Relaxed structures from a DFT study of an O dangling bond (backed by two Al) near the interface of amorphous Al2O3 on monolayer MoS2

They can include metastable forms and reference structures, such as a clean host or a free molecule. Learned potentials proposed many of the starting structures, and made any amorphous part.

A periodic cell (Al60H7Mo16O94S32, net moment 1 μB), relaxed in HSE06+D3(BJ):
209
Lattice="12.6898 0 0 0 10.9897 0 0 0 19.6064" pbc="T T T"
S 3.572 1.744 1.57
S 6.736 1.74 1.572
S 9.907 1.738 1.578
S 0.372 1.756 1.629
S 1.972 4.479 1.594
S 5.148 4.48 1.573
S 8.32 4.484 1.569
S 11.502 4.484 1.568
S 0.396 7.228 1.551
S 3.575 7.219 1.564
S 6.735 7.229 1.576
S 9.9 7.24 1.567
S 1.996 9.974 1.579
S 5.16 9.977 1.569
S 8.32 9.979 1.574
S 11.465 9.982 1.581
Mo 1.988 0.831 3.107
Mo 5.15 0.822 3.108
Mo 8.318 0.821 3.111
Mo 11.486 0.816 3.125
Mo 0.387 3.588 3.141
Mo 3.566 3.565 3.12
Mo 6.736 3.569 3.113
Mo 9.912 3.578 3.109
Mo 1.982 6.32 3.102
Mo 5.151 6.307 3.113
Mo 8.323 6.313 3.107
Mo 11.498 6.322 3.091
Mo 3.582 9.047 3.102
Mo 0.376 9.057 3.09
Mo 6.742 9.064 3.113
Mo 9.902 9.067 3.119
S 3.571 1.731 4.649
S 9.901 1.747 4.644
S 11.485 4.519 4.64
S 0.391 7.235 4.633
S 3.566 7.225 4.648
S 6.738 7.229 4.649
S 9.915 7.23 4.639
S 1.97 9.959 4.591
S 5.151 9.979 4.647
S 0.394 1.739 4.659
S 6.732 1.736 4.651
S 1.985 4.502 4.661
S 5.151 4.478 4.656
S 8.324 4.484 4.65
S 8.319 9.982 4.659
S 11.498 9.972 4.651
H 2.038 10.572 6.569
H 8.361 6.938 6.775
H 9.203 2.12 7.138
O 2.266 2.629 7.314
O 11.411 3.498 7.334
O 2.338 10.841 7.446
O 11.681 6.557 7.697
O 8.538 6.859 7.72
O 10.587 9.116 7.656
O 12.416 0.606 7.833
O 4.665 2.033 7.801
O 9.539 1.671 7.915
O 0.78 8.866 7.87
O 6.633 4.541 8.018
O 3.866 4.79 8.122
Al 12.042 4.872 8.118
O 1.105 5.317 8.069
Al 1.438 1.258 8.188
Al 11.386 2.035 8.232
Al 10.259 7.527 8.186
Al 12.03 9.85 8.218
Al 0.796 7.117 8.307
O 2.748 7.55 8.325
Al 5.23 3.599 8.405
O 4.564 9.869 8.448
Al 2.241 4.024 8.47
Al 2.538 9.34 8.484
Al 7.133 6.051 8.613
O 5.633 7.122 8.598
Al 5.12 0.596 8.708
Al 3.976 6.405 8.787
O 6.803 1.089 9.086
O 0.542 2.715 9.124
Al 8.53 1.388 9.367
Al 5.547 8.714 9.383
O 2.406 1.073 9.654
O 11.594 4.824 9.85
O 10.118 7.203 9.891
O 10.969 1.918 9.987
O 0.258 7.294 10.006
O 12.042 9.882 10.004
O 9.373 0.054 10.15
O 5.252 3.375 10.197
O 2.623 3.722 10.162
O 6.907 9.348 10.244
O 2.184 9.627 10.245
O 7.613 6.177 10.313
O 4.878 0.523 10.519
O 3.706 6.144 10.535
Al 1.599 2.33 10.626
O 8.028 2.556 10.618
Al 11.751 3.316 10.732
Al 11.543 6.405 10.748
Al 11.278 0.278 10.812
Al 6.208 1.92 10.849
O 4.676 8.545 10.901
Al 0.599 8.831 10.904
Al 3.141 0.121 10.963
Al 3.991 4.428 11.107
Al 8.26 10.103 11.079
Al 8.949 7.141 11.312
O 0.245 0.874 11.376
Al 3.436 7.544 11.64
Al 5.656 9.944 11.741
O 0.492 3.219 11.816
Al 6.847 5.603 11.782
O 9.19 8.832 11.831
O 7.081 0.168 11.989
O 10.538 3.557 12.038
O 2.633 1.652 12.142
Al 8.834 3.11 12.052
O 10.26 6.243 12.099
O 1.776 7.914 12.134
O 12.576 5.68 12.237
O 5.327 4.954 12.279
O 12.073 8.404 12.304
O 3.928 10.326 12.427
O 10.674 10.826 12.478
O 5.898 2.272 12.61
O 2.878 4.367 12.633
O 7.718 4.309 12.671
O 7.754 6.788 12.728
Al 0.786 1.519 12.909
Al 10.577 9.108 13.014
Al 1.009 4.413 13.079
Al 10.954 4.958 13.095
Al 0.475 7.148 13.115
O 8.845 1.792 13.185
O 6.229 9.017 13.179
O 4.021 7.124 13.319
Al 7.105 1.242 13.6
Al 3.215 2.7 13.605
Al 10.341 1.04 13.688
Al 6.099 3.807 13.672
O 1.436 0.026 13.795
Al 3.169 10.828 13.869
Al 3.394 5.584 14
O 12.019 1.542 14.058
O 1.484 2.847 14.117
Al 8.12 5.726 14.094
O 1.564 5.865 14.12
Al 4.923 8.401 14.15
O 12.19 4.336 14.29
O 9.651 4.815 14.303
O 9.48 8.644 14.444
O 4.351 3.874 14.463
O 12.098 7.132 14.641
O 3.757 1.296 14.65
Al 7.498 9.142 14.733
O 6.895 2.61 14.8
O 6.57 5.242 14.788
O 6.962 10.902 14.78
O 3.678 9.498 14.925
O 11.727 9.738 14.88
Al 0.276 10.932 15.092
O 9.796 0.419 15.187
Al 12.599 2.821 15.363
O 6.04 8.242 15.478
Al 0.068 5.631 15.643
O 8.478 6.567 15.701
Al 10.144 7.115 15.731
O 3.647 5.846 15.796
Al 9.925 4.341 16.018
Al 12.549 8.363 15.964
Al 10.045 9.784 15.991
O 0.508 1.284 16.241
O 10.81 2.808 16.2
Al 4.445 4.322 16.224
O 1.157 9.613 16.177
Al 4.1 1.431 16.399
O 11.024 5.663 16.383
O 8.261 9.62 16.397
O 0.689 4.103 16.453
Al 2.887 9.522 16.493
Al 7.085 0.016 16.616
Al 7.044 2.747 16.561
Al 7.111 5.502 16.571
O 0.977 6.991 16.586
Al 9.867 1.381 16.652
O 10.908 8.337 16.738
O 3.377 3.009 16.803
O 8.354 4.127 16.76
O 5.755 1.308 16.863
O 5.929 4.078 17.027
O 8.179 1.432 17.113
Al 2.647 6.607 17.086
O 3.016 0.198 17.185
Al 5.586 8.069 17.163
O 3.648 8.132 17.295
O 10.587 10.974 17.448
Al 1.986 3.82 17.591
O 6.332 6.641 17.645
Al 1.371 0.792 17.667
O 5.971 9.773 17.673
H 11.353 10.839 18.031
O 2.62 5.288 18.186
H 5.492 10.197 18.388
O 1.548 2.365 18.544
O 0.343 10.835 18.662
H 0.623 10.101 19.203
H 1.027 2.373 19.363

A periodic cell (Al60H7Mo16O94S32, charge -1), relaxed in HSE06+D3(BJ):
209
Lattice="12.6898 0 0 0 10.9897 0 0 0 19.6064" pbc="T T T"
S 3.528 1.783 1.628
S 6.689 1.783 1.616
S 9.864 1.784 1.615
S 1.935 4.518 1.639
S 5.104 4.521 1.625
S 8.276 4.527 1.613
S 11.464 4.525 1.611
S 0.358 7.27 1.597
S 3.533 7.264 1.615
S 6.69 7.271 1.622
S 9.859 7.28 1.609
S 1.955 10.019 1.628
S 5.113 10.021 1.619
S 8.275 10.02 1.614
S 11.431 10.023 1.617
S 0.343 1.798 1.664
Mo 8.275 0.863 3.147
Mo 9.871 3.623 3.15
Mo 1.941 6.359 3.149
Mo 8.281 6.356 3.15
Mo 11.458 6.362 3.134
Mo 0.341 9.102 3.135
Mo 1.944 0.867 3.164
Mo 5.108 0.865 3.159
Mo 11.447 0.861 3.156
Mo 0.347 3.626 3.184
Mo 3.523 3.606 3.174
Mo 6.695 3.61 3.16
Mo 5.109 6.35 3.162
Mo 3.53 9.094 3.153
Mo 6.698 9.106 3.158
Mo 9.862 9.11 3.156
S 0.344 1.778 4.702
S 3.527 1.771 4.708
S 6.696 1.777 4.697
S 9.861 1.788 4.676
S 1.94 4.54 4.71
S 5.113 4.52 4.705
S 8.286 4.526 4.694
S 11.444 4.558 4.685
S 0.35 7.276 4.677
S 3.522 7.268 4.697
S 6.698 7.272 4.695
S 9.876 7.275 4.678
S 1.921 10 4.662
S 5.107 10.021 4.694
S 8.281 10.027 4.698
S 11.457 10.019 4.687
H 8.38 6.916 6.792
H 9.294 1.776 7.074
O 2.011 2.642 7.263
O 11.374 3.48 7.333
H 3.433 10.944 7.261
O 2.513 10.704 7.428
O 4.994 1.944 7.739
O 11.653 6.508 7.731
O 8.551 6.845 7.737
O 10.56 9.094 7.664
O 0.685 8.814 7.845
O 12.497 0.573 7.853
O 9.677 1.503 7.907
Al 1.539 1.193 8.028
O 6.698 4.521 7.996
O 3.925 4.76 8.041
O 1.092 5.294 8.072
Al 12.036 4.801 8.173
Al 10.248 7.507 8.214
O 5.082 9.927 8.198
Al 11.979 9.857 8.237
Al 11.474 2.037 8.274
Al 5.31 3.54 8.346
Al 2.289 3.991 8.299
Al 0.71 7.048 8.298
O 2.738 7.518 8.275
Al 2.32 9.227 8.441
Al 5.516 0.577 8.648
Al 7.159 6.02 8.623
O 5.666 7.082 8.569
Al 4.001 6.383 8.729
O 7.085 1.075 9.246
O 0.258 2.759 9.313
Al 5.666 8.713 9.29
Al 8.829 1.449 9.501
O 2.31 1.096 9.612
O 11.513 4.835 9.888
O 10.107 7.237 9.927
O 10.768 1.91 10.01
O 2.607 3.715 10.045
O 0.241 7.283 10.008
O 12.042 9.869 10.018
O 5.289 3.358 10.157
O 2.165 9.624 10.175
O 9.457 10.945 10.223
O 7.626 6.165 10.328
O 6.97 9.264 10.304
O 4.947 0.49 10.418
O 3.732 6.127 10.48
Al 1.541 2.374 10.562
O 8.135 2.632 10.678
Al 11.756 3.27 10.703
Al 3.185 0.162 10.843
Al 11.235 0.239 10.849
Al 6.336 1.937 10.819
Al 11.522 6.398 10.765
O 4.659 8.582 10.753
Al 0.595 8.821 10.904
Al 3.99 4.393 11.023
Al 8.283 10.078 11.117
Al 8.942 7.151 11.344
O 0.142 0.912 11.384
Al 3.467 7.558 11.551
Al 5.663 9.955 11.656
O 0.505 3.227 11.846
Al 6.843 5.601 11.785
O 9.203 8.819 11.914
O 7.112 0.171 11.988
O 2.627 1.651 12.087
Al 8.89 3.153 12.13
O 10.596 3.545 12.088
O 10.252 6.243 12.13
O 1.807 7.915 12.086
O 12.582 5.69 12.245
O 5.323 4.934 12.252
O 12.107 8.409 12.327
O 3.924 10.338 12.328
O 10.684 10.804 12.541
O 5.941 2.271 12.575
O 2.896 4.344 12.569
O 7.724 4.328 12.708
O 7.733 6.791 12.749
Al 0.778 1.549 12.876
Al 1.034 4.421 13.071
Al 10.988 4.965 13.107
Al 0.524 7.145 13.105
O 6.216 9.041 13.127
Al 10.612 9.093 13.065
O 8.866 1.806 13.23
O 4.058 7.13 13.235
Al 3.219 2.693 13.547
Al 7.12 1.232 13.579
Al 10.358 1.042 13.715
Al 6.102 3.791 13.65
O 1.431 0.036 13.753
Al 3.166 10.831 13.775
Al 3.449 5.576 13.917
O 12.035 1.548 14.078
O 1.51 2.852 14.116
Al 8.117 5.705 14.094
O 1.625 5.873 14.07
Al 4.93 8.405 14.093
O 12.221 4.353 14.314
O 9.663 4.802 14.305
O 4.356 3.858 14.422
O 9.504 8.6 14.487
O 3.775 1.281 14.584
O 12.148 7.128 14.638
Al 7.506 9.134 14.708
O 6.882 2.594 14.791
O 6.558 5.229 14.791
O 3.678 9.501 14.847
O 6.99 10.892 14.765
O 11.73 9.735 14.883
Al 0.284 10.938 15.062
O 9.814 0.413 15.213
Al 12.626 2.821 15.364
O 6.045 8.239 15.431
Al 0.062 5.629 15.66
O 3.685 5.855 15.729
O 8.47 6.537 15.713
Al 10.12 7.126 15.75
Al 9.926 4.337 16.02
Al 12.565 8.356 15.953
Al 10.057 9.781 16.013
O 1.175 9.601 16.125
O 0.528 1.276 16.238
O 10.818 2.809 16.217
Al 4.451 4.32 16.181
Al 4.111 1.42 16.331
O 11.018 5.671 16.385
Al 2.902 9.521 16.424
O 8.266 9.605 16.395
Al 7.039 2.732 16.549
O 0.698 4.1 16.472
Al 7.095 0.005 16.6
Al 7.102 5.483 16.565
O 0.997 6.976 16.586
Al 9.876 1.381 16.671
O 3.386 2.992 16.749
O 10.928 8.332 16.748
O 5.756 1.289 16.835
O 8.351 4.109 16.756
O 5.92 4.061 17.017
Al 2.682 6.596 17.028
O 3.038 0.187 17.135
O 8.18 1.423 17.112
Al 5.591 8.064 17.118
O 3.664 8.134 17.231
O 10.586 10.97 17.479
Al 2.023 3.806 17.572
O 6.323 6.637 17.622
O 5.976 9.762 17.647
Al 1.405 0.784 17.652
H 11.363 10.832 18.047
O 2.696 5.273 18.125
H 5.457 10.198 18.325
O 1.598 2.353 18.544
O 0.381 10.804 18.627
H 0.677 10.202 19.306
H 1.077 2.365 19.363

A periodic cell (Al60H7Mo16O94S32, charge +1), relaxed in HSE06+D3(BJ):
209
Lattice="12.6898 0 0 0 10.9897 0 0 0 19.6064" pbc="T T T"
S 5.066 7.121 1.646
S 5.068 1.634 1.677
S 8.256 1.635 1.676
S 11.436 1.631 1.72
S 0.304 4.402 1.684
S 3.494 4.394 1.677
S 6.654 4.37 1.655
S 9.845 4.373 1.671
S 8.247 7.134 1.651
S 1.893 7.15 1.69
S 11.416 7.155 1.678
S 3.473 9.875 1.687
S 6.662 9.89 1.656
S 9.848 9.892 1.681
S 1.886 1.627 1.817
S 0.296 9.88 1.761
Mo 6.661 0.726 3.208
Mo 9.829 0.725 3.232
Mo 1.907 3.535 3.238
Mo 5.073 3.468 3.214
Mo 8.244 3.472 3.204
Mo 11.422 3.476 3.239
Mo 0.303 6.231 3.22
Mo 3.494 6.222 3.212
Mo 6.651 6.207 3.182
Mo 9.831 6.214 3.193
Mo 5.085 8.947 3.187
Mo 8.248 8.975 3.193
Mo 0.281 0.707 3.31
Mo 3.535 0.702 3.257
Mo 1.897 8.961 3.254
Mo 11.401 8.963 3.252
S 1.941 1.706 4.727
S 6.66 4.391 4.735
S 5.089 7.127 4.736
S 8.232 7.133 4.702
S 3.535 9.826 4.74
S 6.662 9.873 4.735
S 5.107 1.642 4.763
S 8.235 1.649 4.753
S 11.382 1.655 4.795
S 0.31 4.424 4.762
S 3.507 4.413 4.765
S 9.819 4.395 4.751
S 1.901 7.122 4.769
S 11.388 7.125 4.751
S 0.299 9.846 4.814
S 9.801 9.881 4.769
O 2.022 1.967 6.216
H 8.816 6.967 6.799
H 3.741 0.149 7.047
H 9.563 2.206 7.169
O 11.859 3.549 7.34
O 2.894 10.779 7.327
O 11.063 9.143 7.647
O 12.168 6.609 7.684
O 9.04 6.852 7.737
O 0.172 0.613 7.833
O 5.152 1.996 7.825
O 9.961 1.714 7.891
O 1.284 8.917 7.871
Al 1.915 1.189 7.993
O 1.584 5.394 8.033
Al 11.776 2.03 8.102
O 7.087 4.544 8.052
O 4.305 4.756 8.097
Al 12.522 4.926 8.081
Al 10.734 7.554 8.185
Al 12.509 9.857 8.217
Al 1.286 7.171 8.275
O 3.265 7.555 8.261
Al 5.699 3.556 8.416
Al 3.048 9.331 8.435
O 5.126 9.899 8.402
Al 2.674 4.164 8.603
Al 7.635 6.047 8.63
O 6.149 7.134 8.563
Al 5.683 0.614 8.729
O 1.492 2.804 8.685
Al 4.497 6.412 8.735
O 7.332 1.119 9.135
Al 6.096 8.733 9.349
Al 9.02 1.453 9.393
O 2.9 1.037 9.542
O 12.125 4.862 9.823
O 11.655 2.004 9.891
O 10.626 7.248 9.889
O 0.772 7.319 9.977
O 12.552 9.898 9.993
O 9.93 0.165 10.165
O 5.742 3.378 10.209
O 3.145 3.767 10.219
O 7.458 9.388 10.206
O 2.714 9.609 10.203
O 8.12 6.221 10.324
O 5.388 0.524 10.52
Al 2.14 2.316 10.524
O 4.226 6.171 10.49
O 8.547 2.635 10.624
Al 12.053 6.461 10.739
Al 11.837 0.326 10.776
Al 12.17 3.418 10.784
Al 3.638 0.119 10.906
Al 6.716 1.94 10.869
O 5.22 8.565 10.863
Al 1.121 8.845 10.88
Al 4.527 4.471 11.12
Al 8.796 10.164 11.059
O 0.819 0.898 11.295
Al 9.46 7.205 11.318
Al 3.959 7.583 11.602
O 0.999 3.252 11.694
Al 6.163 9.983 11.711
Al 7.359 5.671 11.799
O 9.723 8.898 11.824
O 7.592 0.224 11.957
O 3.154 1.674 12.075
Al 9.303 3.164 12.088
O 11.005 3.604 12.067
O 10.764 6.279 12.081
O 2.292 7.929 12.1
O 0.389 5.702 12.201
O 5.844 5.005 12.275
O 12.587 8.415 12.268
O 4.412 10.321 12.388
O 11.231 10.882 12.444
O 6.406 2.315 12.616
O 3.397 4.409 12.622
O 8.214 4.372 12.698
O 8.27 6.852 12.742
Al 1.322 1.54 12.848
Al 1.521 4.433 13.019
Al 11.129 9.166 13.025
Al 11.452 5.027 13.109
Al 0.992 7.167 13.085
O 9.347 1.822 13.183
O 6.733 9.068 13.154
O 4.53 7.159 13.29
Al 7.607 1.281 13.603
Al 3.736 2.732 13.56
O 1.945 0.052 13.749
Al 10.857 1.078 13.66
Al 6.607 3.857 13.681
Al 3.677 10.853 13.832
O 12.539 1.579 14
O 1.99 2.873 14.037
Al 3.893 5.626 13.987
Al 8.615 5.79 14.115
O 2.062 5.892 14.084
Al 5.426 8.441 14.121
O 0.008 4.361 14.247
O 10.154 4.888 14.311
O 4.862 3.906 14.445
O 9.985 8.683 14.432
O 4.262 1.327 14.609
O 12.594 7.147 14.6
Al 8.003 9.176 14.715
O 7.411 2.656 14.796
O 7.066 5.295 14.801
O 12.247 9.751 14.787
O 7.467 10.938 14.764
O 4.173 9.529 14.898
Al 0.775 10.969 15.04
O 10.325 0.443 15.159
Al 0.413 2.852 15.315
O 6.542 8.276 15.453
Al 0.583 5.659 15.607
O 8.979 6.618 15.721
Al 10.653 7.144 15.723
O 4.144 5.876 15.783
Al 0.369 8.391 15.907
Al 10.433 4.381 16.02
Al 10.537 9.812 15.97
O 1.011 1.32 16.192
O 11.312 2.842 16.154
Al 4.96 4.359 16.202
O 1.64 9.663 16.165
Al 4.601 1.473 16.363
O 1.206 4.128 16.397
O 11.545 5.697 16.372
O 8.763 9.661 16.384
O 1.486 7.032 16.537
Al 3.381 9.56 16.463
Al 7.585 0.055 16.598
Al 10.375 1.417 16.619
Al 7.551 2.789 16.558
Al 7.613 5.546 16.587
O 11.432 8.384 16.701
O 6.256 1.349 16.841
O 3.884 3.052 16.775
O 8.862 4.17 16.764
O 6.434 4.117 17.028
O 3.516 0.238 17.144
O 8.689 1.467 17.087
Al 3.144 6.642 17.071
Al 6.08 8.112 17.14
O 4.14 8.172 17.273
O 11.108 0.025 17.416
Al 1.863 0.825 17.626
Al 2.483 3.857 17.558
O 6.822 6.69 17.647
O 6.462 9.82 17.641
H 11.854 10.904 18.024
O 3.08 5.33 18.179
H 5.941 10.274 18.304
O 2.006 2.405 18.496
O 0.917 10.887 18.714
H 1.054 9.964 18.906
H 1.86 2.354 19.451
